Relaxed point defects in HfSi2O6 (C2/c)

Each is one defect in a periodic cell, named by the atoms that it adds and removes. Nearby atoms may have rearranged, and its site needn't be the most stable one. Unless it was free, the lattice is the bulk crystal's, which may come from another functional.

One interstitial N atom (Hf8NO48Si16, net moment 1 μB), relaxed in r2SCAN with the lattice free:
73
Lattice="-9.8649 0.0371 -0.0137 -1.8014 9.169 5.0224 -0.0681 18.3855 -0.1089" pbc="T T T"
O -1.519 13.782 0.117
O -6.475 18.528 0.126
O -1.519 4.585 0.163
O -6.438 9.272 0.182
O -4.004 13.254 0.607
O -8.929 17.829 0.623
O -4.007 4.01 0.686
O -8.909 8.678 0.712
O -3.825 6.86 0.996
O -8.903 11.642 1.008
O -8.818 2.357 1.075
Si -8.437 13.18 1.143
O -3.873 16.059 1.096
Si -2.461 3.823 1.246
Si -8.322 3.882 1.218
Hf -5.376 5.669 1.245
Si -3.352 8.38 1.203
Hf -10.343 10.33 1.242
Si -2.476 13.075 1.222
Hf -5.436 14.86 1.192
Si -3.412 17.58 1.243
Si -7.381 17.733 1.211
Hf -10.352 19.457 1.197
Si -7.357 8.517 1.287
O -6.832 16.232 1.335
O -2 20.686 1.268
O -6.82 7.003 1.434
O -1.985 11.549 1.415
O -6.922 13.395 1.729
O -6.778 4.034 1.804
O -1.823 8.582 1.801
O -1.87 17.779 1.802
O -9.267 4.614 2.313
O -9.387 13.889 2.253
O -4.371 18.349 2.296
O -4.324 8.999 2.355
O -5.201 11.599 2.394
O -2.453 22.894 2.599
O -7.315 9.242 2.731
O -2.44 13.802 2.663
O -7.358 18.433 2.666
O -4.913 23.572 3.112
O -9.819 9.821 3.21
O -4.918 14.398 3.184
O -9.847 19.01 3.177
O -4.86 20.612 3.535
O -9.632 6.894 3.562
N -4.838 11.299 3.639
O -9.757 16.091 3.608
Si -9.264 23.741 3.634
Hf -6.345 12.794 3.69
Si -9.274 14.561 3.716
Si -4.333 19.104 3.724
Hf -6.317 21.931 3.675
Si -3.361 23.671 3.693
Hf -11.14 8.125 3.762
Si -4.24 9.672 3.803
Si -8.28 9.996 3.799
Si -3.375 14.532 3.771
Hf -11.237 17.361 3.773
Si -8.303 19.163 3.764
O -2.817 25.18 3.834
O -7.837 11.532 3.907
O -7.824 20.691 3.893
O -2.857 16.045 3.965
O -7.73 23.57 4.228
O -7.725 14.406 4.286
O -2.784 18.976 4.307
O -2.709 9.653 4.372
O -10.27 23.062 4.714
O -10.194 13.789 4.807
O -5.254 18.357 4.832
O -5.209 9.026 4.901
